Relaxed structures from a DFT study of H2O adsorbed on bare θ-TaN(0001), ending in Ta

They can include metastable forms and reference structures, such as a clean host or a free molecule. Learned potentials proposed many of the starting structures, and made any amorphous part.

A slab (H2N36OTa48), relaxed in r2SCAN+rVV10 with the first 36 atoms held:
87
Lattice="10.1499 0 0 -5.0749 8.79 0 0 0 26" pbc="T T F"
Ta 0 0 5
Ta 5.075 0 5
Ta 2.537 1.465 5
Ta 7.612 1.465 5
Ta 0 2.93 5
Ta 5.075 2.93 5
Ta -2.537 4.395 5
Ta 2.537 4.395 5
Ta 0 5.86 5
Ta 5.075 5.86 5
Ta -2.537 7.325 5
Ta 2.537 7.325 5
N 3.383 0 6.44
N 8.458 0 6.44
N 0.846 1.465 6.44
N 5.921 1.465 6.44
N -1.692 2.93 6.44
N 3.383 2.93 6.44
N 0.846 4.395 6.44
N 5.921 4.395 6.44
N -1.692 5.86 6.44
N 3.383 5.86 6.44
N -4.229 7.325 6.44
N 0.846 7.325 6.44
Ta 0 0 7.88
Ta 5.075 0 7.88
Ta 2.537 1.465 7.88
Ta 7.612 1.465 7.88
Ta 0 2.93 7.88
Ta 5.075 2.93 7.88
Ta -2.537 4.395 7.88
Ta 2.537 4.395 7.88
Ta 0 5.86 7.88
Ta 5.075 5.86 7.88
Ta -2.537 7.325 7.88
Ta 2.537 7.325 7.88
N 8.458 -0.001 9.322
N 0.846 1.464 9.322
N 5.92 1.464 9.322
N -1.692 2.929 9.322
N 3.382 2.929 9.322
N 0.844 4.396 9.324
N 5.92 4.395 9.322
N -1.69 5.859 9.325
N 3.382 5.859 9.322
N -4.229 7.324 9.322
N 0.844 7.322 9.325
N -1.692 8.789 9.323
Ta 0.001 0 10.766
Ta 2.538 1.466 10.768
Ta 7.612 1.465 10.767
Ta 0 2.932 10.769
Ta 5.074 2.929 10.766
Ta -2.536 4.395 10.769
Ta 2.536 4.397 10.77
Ta -0.001 5.86 10.78
Ta 5.075 5.86 10.768
Ta -2.534 7.324 10.771
Ta 2.537 7.324 10.769
Ta -0.001 8.787 10.77
N 3.382 0 12.179
N 8.46 0.001 12.173
N 0.845 1.464 12.174
N 5.918 1.46 12.175
N 3.381 2.93 12.175
N 8.456 2.928 12.175
N 0.839 4.402 12.189
N 5.918 4.392 12.173
N -1.686 5.858 12.191
N 3.384 5.859 12.176
N -4.226 7.324 12.176
N 0.842 7.317 12.192
Ta 5.086 0.018 13.64
Ta 2.533 1.467 13.646
Ta 7.614 1.461 13.645
Ta 0.002 2.916 13.636
Ta 5.07 2.925 13.64
Ta 2.541 4.383 13.639
Ta 7.59 4.384 13.634
Ta 5.075 5.853 13.646
Ta -2.563 7.322 13.643
Ta 2.555 7.337 13.633
Ta -5.073 8.788 13.64
Ta -0.002 5.859 13.735
O -0.07 5.958 15.973
H -0.398 5.109 16.309
H 0.839 6.069 16.293

A slab (H2N36OTa48), relaxed in r2SCAN+rVV10 with the first 36 atoms held:
87
Lattice="10.1499 0 0 -5.0749 8.79 0 0 0 26" pbc="T T F"
Ta 0 0 5
Ta 5.075 0 5
Ta 2.537 1.465 5
Ta 7.612 1.465 5
Ta 0 2.93 5
Ta 5.075 2.93 5
Ta -2.537 4.395 5
Ta 2.537 4.395 5
Ta 0 5.86 5
Ta 5.075 5.86 5
Ta -2.537 7.325 5
Ta 2.537 7.325 5
N 3.383 0 6.44
N 8.458 0 6.44
N 0.846 1.465 6.44
N 5.921 1.465 6.44
N -1.692 2.93 6.44
N 3.383 2.93 6.44
N 0.846 4.395 6.44
N 5.921 4.395 6.44
N -1.692 5.86 6.44
N 3.383 5.86 6.44
N -4.229 7.325 6.44
N 0.846 7.325 6.44
Ta 0 0 7.88
Ta 5.075 0 7.88
Ta 2.537 1.465 7.88
Ta 7.612 1.465 7.88
Ta 0 2.93 7.88
Ta 5.075 2.93 7.88
Ta -2.537 4.395 7.88
Ta 2.537 4.395 7.88
Ta 0 5.86 7.88
Ta 5.075 5.86 7.88
Ta -2.537 7.325 7.88
Ta 2.537 7.325 7.88
N 8.458 0 9.322
N 0.845 1.464 9.322
N 5.92 1.464 9.322
N 3.383 2.93 9.322
N 8.457 2.931 9.325
N 0.845 4.394 9.322
N 5.923 4.394 9.325
N -1.694 5.857 9.325
N 3.382 5.859 9.322
N -4.229 7.324 9.322
N 0.845 7.324 9.322
N -1.692 8.789 9.322
Ta 0 0 10.768
Ta 5.074 0 10.767
Ta 2.538 1.464 10.766
Ta 7.611 1.468 10.771
Ta -0.001 2.931 10.77
Ta 5.077 2.93 10.77
Ta 2.537 4.395 10.767
Ta 7.612 4.394 10.78
Ta -0.002 5.859 10.769
Ta 5.076 5.86 10.769
Ta -2.538 7.322 10.769
Ta 2.537 7.326 10.765
N 8.454 0.002 12.175
N 0.846 1.463 12.174
N 5.919 1.463 12.179
N -1.695 2.935 12.19
N 3.385 2.927 12.174
N 0.846 4.393 12.175
N 5.926 4.394 12.193
N -1.697 5.849 12.189
N 3.38 5.86 12.173
N 0.845 7.325 12.173
N 5.919 7.325 12.176
N -1.693 8.787 12.175
Ta 10.148 0 13.647
Ta 7.622 1.446 13.642
Ta 2.538 1.457 13.64
Ta 0.017 2.916 13.639
Ta 5.047 2.929 13.638
Ta 2.539 4.394 13.646
Ta 0.011 5.867 13.635
Ta 5.048 5.864 13.633
Ta -2.532 7.332 13.637
Ta 2.533 7.326 13.64
Ta -0.003 8.786 13.644
Ta 7.613 4.391 13.735
O 7.543 4.306 15.981
H -1.781 4.691 16.313
H 6.817 4.887 16.261

A slab (H2N36OTa48), relaxed in r2SCAN+rVV10 with the first 36 atoms held:
87
Lattice="10.1499 0 0 -5.0749 8.79 0 0 0 26" pbc="T T F"
Ta 0 0 5
Ta 5.075 0 5
Ta 2.537 1.465 5
Ta 7.612 1.465 5
Ta 0 2.93 5
Ta 5.075 2.93 5
Ta -2.537 4.395 5
Ta 2.537 4.395 5
Ta 0 5.86 5
Ta 5.075 5.86 5
Ta -2.537 7.325 5
Ta 2.537 7.325 5
N 3.383 0 6.44
N 8.458 0 6.44
N 0.846 1.465 6.44
N 5.921 1.465 6.44
N -1.692 2.93 6.44
N 3.383 2.93 6.44
N 0.846 4.395 6.44
N 5.921 4.395 6.44
N -1.692 5.86 6.44
N 3.383 5.86 6.44
N -4.229 7.325 6.44
N 0.846 7.325 6.44
Ta 0 0 7.88
Ta 5.075 0 7.88
Ta 2.537 1.465 7.88
Ta 7.612 1.465 7.88
Ta 0 2.93 7.88
Ta 5.075 2.93 7.88
Ta -2.537 4.395 7.88
Ta 2.537 4.395 7.88
Ta 0 5.86 7.88
Ta 5.075 5.86 7.88
Ta -2.537 7.325 7.88
Ta 2.537 7.325 7.88
N 3.382 0 9.324
N 0.844 1.465 9.324
N 5.92 1.463 9.325
N 3.382 2.931 9.324
N 8.458 2.927 9.324
N 0.845 4.394 9.325
N 5.922 4.393 9.325
N -1.691 5.859 9.325
N 3.385 5.858 9.323
N -4.228 7.324 9.325
N 0.844 7.323 9.325
N 3.382 8.787 9.324
Ta 2.534 1.47 10.769
Ta 7.611 1.459 10.768
Ta -0.004 2.925 10.769
Ta 5.075 2.929 10.768
Ta -2.533 4.392 10.77
Ta 2.542 4.396 10.768
Ta -0.001 5.863 10.77
Ta 5.08 5.858 10.768
Ta -2.535 7.325 10.769
Ta 2.537 7.319 10.769
Ta -5.075 8.789 10.767
Ta -0.002 8.789 10.768
N 3.376 0.009 12.183
N 0.838 1.462 12.181
N 5.916 1.462 12.184
N 3.386 2.937 12.182
N 8.457 2.917 12.182
N 0.849 4.388 12.187
N 5.922 4.388 12.183
N -1.691 5.861 12.192
N 3.394 5.854 12.182
N -4.226 7.326 12.184
N 0.842 7.325 12.191
N 3.387 8.784 12.182
Ta 0.009 0.001 13.649
Ta 5.07 0.015 13.638
Ta 2.557 1.425 13.64
Ta 7.613 1.472 13.649
Ta 5.07 2.921 13.649
Ta 7.572 4.364 13.631
Ta 0.016 5.833 13.641
Ta 5.065 5.862 13.648
Ta -2.554 7.333 13.64
Ta 2.578 7.347 13.63
Ta 0.002 2.931 13.669
Ta 2.54 4.396 13.667
H -1.704 5.843 14.733
H 0.858 7.321 14.73
O 0.861 4.35 14.841

A slab (H2N36OTa48), relaxed in rev-vdW-DF2 with the first 36 atoms held:
87
Lattice="10.1844 0 0 -5.0922 8.8199 0 0 0 26.0884" pbc="T T F"
Ta 0 0 5.017
Ta 5.092 0 5.017
Ta 2.546 1.47 5.017
Ta 7.638 1.47 5.017
Ta 0 2.94 5.017
Ta 5.092 2.94 5.017
Ta -2.546 4.41 5.017
Ta 2.546 4.41 5.017
Ta 0 5.88 5.017
Ta 5.092 5.88 5.017
Ta -2.546 7.35 5.017
Ta 2.546 7.35 5.017
N 3.394 0 6.462
N 8.487 0 6.462
N 0.849 1.47 6.462
N 5.941 1.47 6.462
N -1.698 2.94 6.462
N 3.395 2.94 6.462
N 0.849 4.41 6.462
N 5.941 4.41 6.462
N -1.698 5.88 6.462
N 3.394 5.88 6.462
N -4.243 7.35 6.462
N 0.849 7.35 6.462
Ta 0 0 7.907
Ta 5.092 0 7.907
Ta 2.546 1.47 7.907
Ta 7.638 1.47 7.907
Ta 0 2.94 7.907
Ta 5.092 2.94 7.907
Ta -2.546 4.41 7.907
Ta 2.546 4.41 7.907
Ta 0 5.88 7.907
Ta 5.092 5.88 7.907
Ta -2.546 7.35 7.907
Ta 2.546 7.35 7.907
N 8.486 0 9.354
N 0.849 1.47 9.354
N 5.94 1.469 9.354
N -1.698 2.94 9.354
N 3.394 2.939 9.354
N 0.847 4.411 9.356
N 5.94 4.41 9.353
N -1.696 5.879 9.356
N 3.394 5.879 9.354
N -4.243 7.349 9.354
N 0.847 7.348 9.356
N -1.697 8.819 9.354
Ta 0.001 0 10.802
Ta 2.546 1.47 10.804
Ta 7.638 1.47 10.803
Ta 0 2.942 10.806
Ta 5.091 2.94 10.802
Ta -2.545 4.41 10.805
Ta 2.544 4.411 10.806
Ta -0.001 5.88 10.813
Ta 5.092 5.88 10.804
Ta -2.543 7.349 10.807
Ta 2.545 7.349 10.805
Ta 0 8.817 10.806
N 8.488 0.001 12.217
N 0.848 1.468 12.217
N 5.939 1.466 12.218
N 3.394 2.939 12.218
N 8.485 2.939 12.218
N 0.841 4.419 12.231
N 5.938 4.408 12.216
N -1.69 5.878 12.232
N 3.395 5.879 12.219
N -4.241 7.348 12.219
N 0.844 7.341 12.233
N -1.698 8.819 12.221
Ta 5.1 0.015 13.683
Ta 2.543 1.47 13.688
Ta 7.64 1.468 13.687
Ta 0.001 2.926 13.68
Ta 5.089 2.937 13.683
Ta 2.551 4.399 13.682
Ta 7.621 4.401 13.679
Ta 5.092 5.874 13.688
Ta -2.567 7.348 13.685
Ta 2.56 7.359 13.677
Ta -5.091 8.818 13.683
Ta -0.002 5.879 13.766
O -0.045 5.947 16.025
H -0.382 5.079 16.339
H 0.889 6.025 16.323

A slab (H2N36OTa48), relaxed in vdW-DF2 with the first 36 atoms held:
87
Lattice="10.427 0 0 -5.2135 9.03 0 0 0 26.7098" pbc="T T F"
Ta 0 0 5.136
Ta 5.214 0 5.136
Ta 2.606 1.505 5.136
Ta 7.82 1.505 5.136
Ta 0 3.01 5.136
Ta 5.214 3.01 5.136
Ta -2.606 4.515 5.136
Ta 2.606 4.515 5.136
Ta 0 6.02 5.136
Ta 5.213 6.02 5.136
Ta -2.606 7.525 5.136
Ta 2.606 7.525 5.136
N 3.475 0 6.616
N 8.689 0 6.616
N 0.869 1.505 6.616
N 6.083 1.505 6.616
N -1.738 3.01 6.616
N 3.475 3.01 6.616
N 0.869 4.515 6.616
N 6.083 4.515 6.616
N -1.738 6.02 6.616
N 3.475 6.02 6.616
N -4.345 7.525 6.616
N 0.869 7.525 6.616
Ta 0 0 8.095
Ta 5.214 0 8.095
Ta 2.606 1.505 8.095
Ta 7.82 1.505 8.095
Ta 0 3.01 8.095
Ta 5.214 3.01 8.095
Ta -2.606 4.515 8.095
Ta 2.606 4.515 8.095
Ta 0 6.02 8.095
Ta 5.213 6.02 8.095
Ta -2.606 7.525 8.095
Ta 2.606 7.525 8.095
N 8.688 -0.001 9.576
N 0.869 1.505 9.576
N 6.082 1.504 9.576
N -1.738 3.01 9.576
N 3.475 3.009 9.576
N 0.867 4.516 9.579
N 6.082 4.515 9.576
N -1.736 6.019 9.579
N 3.475 6.019 9.576
N -4.345 7.524 9.576
N 0.867 7.522 9.579
N -1.738 9.029 9.576
Ta 0.001 0 11.06
Ta 2.607 1.506 11.062
Ta 7.82 1.505 11.062
Ta -0.001 3.013 11.064
Ta 5.213 3.01 11.06
Ta -2.605 4.515 11.064
Ta 2.605 4.517 11.064
Ta -0.001 6.02 11.074
Ta 5.214 6.02 11.062
Ta -2.604 7.524 11.065
Ta 2.606 7.524 11.064
Ta -0.001 9.027 11.065
N 3.474 0 12.502
N 8.689 -0.001 12.498
N 0.868 1.504 12.498
N 6.08 1.5 12.499
N 3.474 3.009 12.499
N 8.687 3.008 12.5
N 0.861 4.524 12.515
N 6.081 4.513 12.498
N -1.73 6.017 12.516
N 3.476 6.019 12.5
N -4.341 7.523 12.5
N 0.864 7.516 12.517
Ta 5.223 0.019 14.014
Ta 2.603 1.505 14.021
Ta 7.822 1.501 14.021
Ta 0.002 2.992 14.013
Ta 5.21 3.006 14.016
Ta 2.614 4.499 14.015
Ta 7.8 4.505 14.012
Ta 5.213 6.013 14.022
Ta -2.633 7.523 14.017
Ta 2.622 7.536 14.01
Ta 5.214 9.027 14.016
Ta -0.002 6.017 14.108
O -0.043 6.093 16.443
H -0.346 5.24 16.812
H 0.858 6.253 16.788

A slab (H2N36OTa48), relaxed in RPBE with the first 36 atoms held:
87
Lattice="10.2676 0 0 -5.1338 8.892 0 0 0 26.3016" pbc="T T F"
Ta 0 0 5.058
Ta 5.134 0 5.058
Ta 2.566 1.482 5.058
Ta 7.7 1.482 5.058
Ta 0 2.964 5.058
Ta 5.134 2.964 5.058
Ta -2.566 4.446 5.058
Ta 2.566 4.446 5.058
Ta 0 5.928 5.058
Ta 5.134 5.928 5.058
Ta -2.566 7.41 5.058
Ta 2.566 7.41 5.058
N 3.422 0 6.515
N 8.556 0 6.515
N 0.856 1.482 6.515
N 5.99 1.482 6.515
N -1.712 2.964 6.515
N 3.422 2.964 6.515
N 0.856 4.446 6.515
N 5.99 4.446 6.515
N -1.712 5.928 6.515
N 3.422 5.928 6.515
N -4.278 7.41 6.515
N 0.856 7.41 6.515
Ta 0 0 7.971
Ta 5.134 0 7.971
Ta 2.566 1.482 7.971
Ta 7.7 1.482 7.971
Ta 0 2.964 7.971
Ta 5.134 2.964 7.971
Ta -2.566 4.446 7.971
Ta 2.566 4.446 7.971
Ta 0 5.928 7.971
Ta 5.134 5.928 7.971
Ta -2.566 7.41 7.971
Ta 2.566 7.41 7.971
N 8.556 -0.001 9.43
N 0.855 1.481 9.43
N 5.989 1.481 9.43
N -1.712 2.963 9.43
N 3.421 2.963 9.43
N 0.854 4.447 9.433
N 5.989 4.446 9.43
N -1.709 5.927 9.433
N 3.421 5.927 9.43
N -4.278 7.409 9.43
N 0.854 7.407 9.433
N -1.712 8.89 9.43
Ta 0.001 0 10.89
Ta 2.567 1.482 10.892
Ta 7.7 1.482 10.892
Ta -0.001 2.966 10.894
Ta 5.133 2.963 10.89
Ta -2.566 4.446 10.894
Ta 2.565 4.448 10.894
Ta -0.001 5.928 10.904
Ta 5.134 5.928 10.892
Ta -2.564 7.409 10.895
Ta 2.566 7.409 10.894
Ta -0.001 8.889 10.895
N 3.421 0 12.318
N 8.557 0 12.313
N 0.855 1.48 12.313
N 5.987 1.478 12.315
N 3.421 2.963 12.314
N 8.554 2.962 12.315
N 5.987 4.444 12.313
N 0.849 4.454 12.33
N -1.705 5.926 12.332
N 3.423 5.927 12.316
N -4.276 7.408 12.315
N 0.851 7.402 12.332
Ta 5.142 0.017 13.793
Ta 2.563 1.483 13.798
Ta 7.702 1.479 13.798
Ta 0.002 2.948 13.789
Ta 5.13 2.96 13.793
Ta 2.573 4.433 13.791
Ta 7.681 4.437 13.788
Ta 5.133 5.922 13.798
Ta -2.591 7.409 13.795
Ta 2.581 7.42 13.787
Ta -5.133 8.89 13.793
Ta -0.002 5.927 13.885
O -0.036 5.977 16.217
H -0.357 5.093 16.487
H 0.907 6.017 16.476

A slab (H2N36OTa48), relaxed in rev-vdW-DF2 with the first 36 atoms held:
87
Lattice="10.1844 0 0 -5.0922 8.8199 0 0 0 26.0884" pbc="T T F"
Ta 0 0 5.017
Ta 5.092 0 5.017
Ta 2.546 1.47 5.017
Ta 7.638 1.47 5.017
Ta 0 2.94 5.017
Ta 5.092 2.94 5.017
Ta -2.546 4.41 5.017
Ta 2.546 4.41 5.017
Ta 0 5.88 5.017
Ta 5.092 5.88 5.017
Ta -2.546 7.35 5.017
Ta 2.546 7.35 5.017
N 3.394 0 6.462
N 8.487 0 6.462
N 0.849 1.47 6.462
N 5.941 1.47 6.462
N -1.698 2.94 6.462
N 3.395 2.94 6.462
N 0.849 4.41 6.462
N 5.941 4.41 6.462
N -1.698 5.88 6.462
N 3.394 5.88 6.462
N -4.243 7.35 6.462
N 0.849 7.35 6.462
Ta 0 0 7.907
Ta 5.092 0 7.907
Ta 2.546 1.47 7.907
Ta 7.638 1.47 7.907
Ta 0 2.94 7.907
Ta 5.092 2.94 7.907
Ta -2.546 4.41 7.907
Ta 2.546 4.41 7.907
Ta 0 5.88 7.907
Ta 5.092 5.88 7.907
Ta -2.546 7.35 7.907
Ta 2.546 7.35 7.907
N 3.394 0.001 9.356
N 0.847 1.471 9.355
N 5.94 1.469 9.358
N 3.394 2.942 9.355
N 8.486 2.938 9.356
N 0.848 4.41 9.357
N 5.942 4.409 9.357
N -1.697 5.88 9.357
N 3.396 5.879 9.355
N -4.242 7.35 9.357
N 0.847 7.349 9.356
N 3.394 8.818 9.356
Ta 0 0 10.804
Ta 5.09 0 10.805
Ta 2.542 1.477 10.805
Ta 7.636 1.465 10.805
Ta -0.004 2.937 10.804
Ta 5.091 2.94 10.804
Ta -2.542 4.408 10.806
Ta 2.55 4.412 10.803
Ta -0.002 5.884 10.805
Ta 5.097 5.88 10.804
Ta 2.546 7.345 10.805
Ta -2.545 7.351 10.805
N 3.387 0.01 12.225
N 0.841 1.47 12.223
N 5.935 1.47 12.226
N 3.396 2.948 12.224
N 8.486 2.929 12.224
N 0.852 4.404 12.228
N 5.941 4.404 12.224
N -1.697 5.881 12.233
N 3.404 5.875 12.225
N 0.846 7.35 12.233
N -4.242 7.353 12.226
N 3.399 8.815 12.224
Ta 0.008 0.003 13.691
Ta 5.087 0.014 13.682
Ta 2.564 1.433 13.683
Ta 7.639 1.481 13.693
Ta 0.002 2.941 13.707
Ta 5.085 2.933 13.691
Ta 2.548 4.411 13.705
Ta 7.595 4.381 13.674
Ta 0.015 5.856 13.684
Ta 5.079 5.883 13.691
Ta -2.561 7.359 13.683
Ta 2.586 7.374 13.671
H -1.712 5.865 14.788
H 0.863 7.352 14.788
O 0.86 4.371 14.893

A slab (H2N36OTa48), relaxed in vdW-DF2 with the first 36 atoms held:
87
Lattice="10.427 0 0 -5.2135 9.03 0 0 0 26.7098" pbc="T T F"
Ta 0 0 5.136
Ta 5.214 0 5.136
Ta 2.606 1.505 5.136
Ta 7.82 1.505 5.136
Ta 0 3.01 5.136
Ta 5.214 3.01 5.136
Ta -2.606 4.515 5.136
Ta 2.606 4.515 5.136
Ta 0 6.02 5.136
Ta 5.213 6.02 5.136
Ta -2.606 7.525 5.136
Ta 2.606 7.525 5.136
N 3.475 0 6.616
N 8.689 0 6.616
N 0.869 1.505 6.616
N 6.083 1.505 6.616
N -1.738 3.01 6.616
N 3.475 3.01 6.616
N 0.869 4.515 6.616
N 6.083 4.515 6.616
N -1.738 6.02 6.616
N 3.475 6.02 6.616
N -4.345 7.525 6.616
N 0.869 7.525 6.616
Ta 0 0 8.095
Ta 5.214 0 8.095
Ta 2.606 1.505 8.095
Ta 7.82 1.505 8.095
Ta 0 3.01 8.095
Ta 5.214 3.01 8.095
Ta -2.606 4.515 8.095
Ta 2.606 4.515 8.095
Ta 0 6.02 8.095
Ta 5.213 6.02 8.095
Ta -2.606 7.525 8.095
Ta 2.606 7.525 8.095
N 3.474 0.001 9.578
N 0.867 1.506 9.578
N 6.081 1.503 9.58
N 3.475 3.012 9.578
N 8.689 3.007 9.578
N 0.868 4.515 9.579
N 6.084 4.514 9.579
N -1.737 6.019 9.579
N 3.477 6.018 9.578
N -4.343 7.524 9.58
N 0.867 7.524 9.578
N 3.474 9.027 9.579
Ta 0 -0.001 11.062
Ta 5.211 -0.001 11.062
Ta 2.602 1.513 11.064
Ta 7.818 1.498 11.063
Ta -0.005 3.006 11.063
Ta 5.213 3.009 11.062
Ta -2.601 4.512 11.064
Ta 2.611 4.517 11.062
Ta -0.002 6.024 11.062
Ta 5.221 6.019 11.063
Ta -2.604 7.527 11.063
Ta 2.606 7.518 11.063
N 3.467 0.012 12.508
N 0.856 1.505 12.507
N 6.074 1.502 12.51
N 3.479 3.022 12.508
N 8.687 2.995 12.508
N 0.869 4.513 12.516
N 6.087 4.507 12.509
N -1.734 6.022 12.515
N 3.489 6.013 12.509
N -4.339 7.529 12.509
N 0.862 7.522 12.515
N 3.479 9.019 12.509
Ta 0.01 0.002 14.024
Ta 5.21 0.017 14.014
Ta 2.633 1.454 14.015
Ta 7.823 1.521 14.025
Ta -0.001 3.005 14.043
Ta 5.206 3 14.025
Ta 2.614 4.514 14.042
Ta 7.77 4.484 14.005
Ta 0.014 5.995 14.013
Ta 5.194 6.024 14.024
Ta -2.627 7.533 14.015
Ta 2.652 7.553 14.004
H -1.753 6 15.111
H 0.886 7.524 15.111
O 0.883 4.472 15.236

A slab (H2N36OTa48), relaxed in RPBE with the first 36 atoms held:
87
Lattice="10.2676 0 0 -5.1338 8.892 0 0 0 26.3016" pbc="T T F"
Ta 0 0 5.058
Ta 5.134 0 5.058
Ta 2.566 1.482 5.058
Ta 7.7 1.482 5.058
Ta 0 2.964 5.058
Ta 5.134 2.964 5.058
Ta -2.566 4.446 5.058
Ta 2.566 4.446 5.058
Ta 0 5.928 5.058
Ta 5.134 5.928 5.058
Ta -2.566 7.41 5.058
Ta 2.566 7.41 5.058
N 3.422 0 6.515
N 8.556 0 6.515
N 0.856 1.482 6.515
N 5.99 1.482 6.515
N -1.712 2.964 6.515
N 3.422 2.964 6.515
N 0.856 4.446 6.515
N 5.99 4.446 6.515
N -1.712 5.928 6.515
N 3.422 5.928 6.515
N -4.278 7.41 6.515
N 0.856 7.41 6.515
Ta 0 0 7.971
Ta 5.134 0 7.971
Ta 2.566 1.482 7.971
Ta 7.7 1.482 7.971
Ta 0 2.964 7.971
Ta 5.134 2.964 7.971
Ta -2.566 4.446 7.971
Ta 2.566 4.446 7.971
Ta 0 5.928 7.971
Ta 5.134 5.928 7.971
Ta -2.566 7.41 7.971
Ta 2.566 7.41 7.971
N 3.421 0.001 9.432
N 0.853 1.483 9.432
N 5.988 1.48 9.434
N 3.421 2.965 9.432
N 8.556 2.962 9.432
N 0.855 4.446 9.434
N 5.991 4.445 9.433
N -1.711 5.927 9.433
N 3.423 5.926 9.431
N -4.277 7.409 9.434
N 0.854 7.408 9.433
N 3.421 8.889 9.433
Ta -0.001 0 10.892
Ta 5.131 0 10.893
Ta 2.563 1.489 10.894
Ta 7.699 1.477 10.893
Ta -0.004 2.961 10.893
Ta 5.133 2.964 10.892
Ta -2.562 4.444 10.895
Ta 2.571 4.448 10.893
Ta -0.002 5.932 10.894
Ta 5.139 5.928 10.892
Ta -2.565 7.412 10.893
Ta 2.566 7.405 10.893
N 3.414 0.011 12.322
N 0.847 1.482 12.321
N 5.983 1.481 12.324
N 3.424 2.972 12.322
N 8.554 2.952 12.322
N 0.858 4.44 12.328
N 5.99 4.441 12.322
N -1.711 5.929 12.331
N 3.433 5.923 12.323
N -4.276 7.413 12.323
N 0.852 7.41 12.331
N 3.426 8.887 12.322
Ta 0.009 0.003 13.801
Ta 5.129 0.015 13.792
Ta 2.589 1.44 13.793
Ta 7.701 1.493 13.802
Ta 0.001 2.967 13.821
Ta 5.127 2.956 13.802
Ta 2.567 4.448 13.82
Ta 7.656 4.418 13.784
Ta 0.016 5.902 13.797
Ta 5.121 5.932 13.801
Ta -2.583 7.42 13.793
Ta 2.608 7.435 13.782
H -1.728 5.914 14.894
H 0.871 7.416 14.894
O 0.869 4.403 15.021
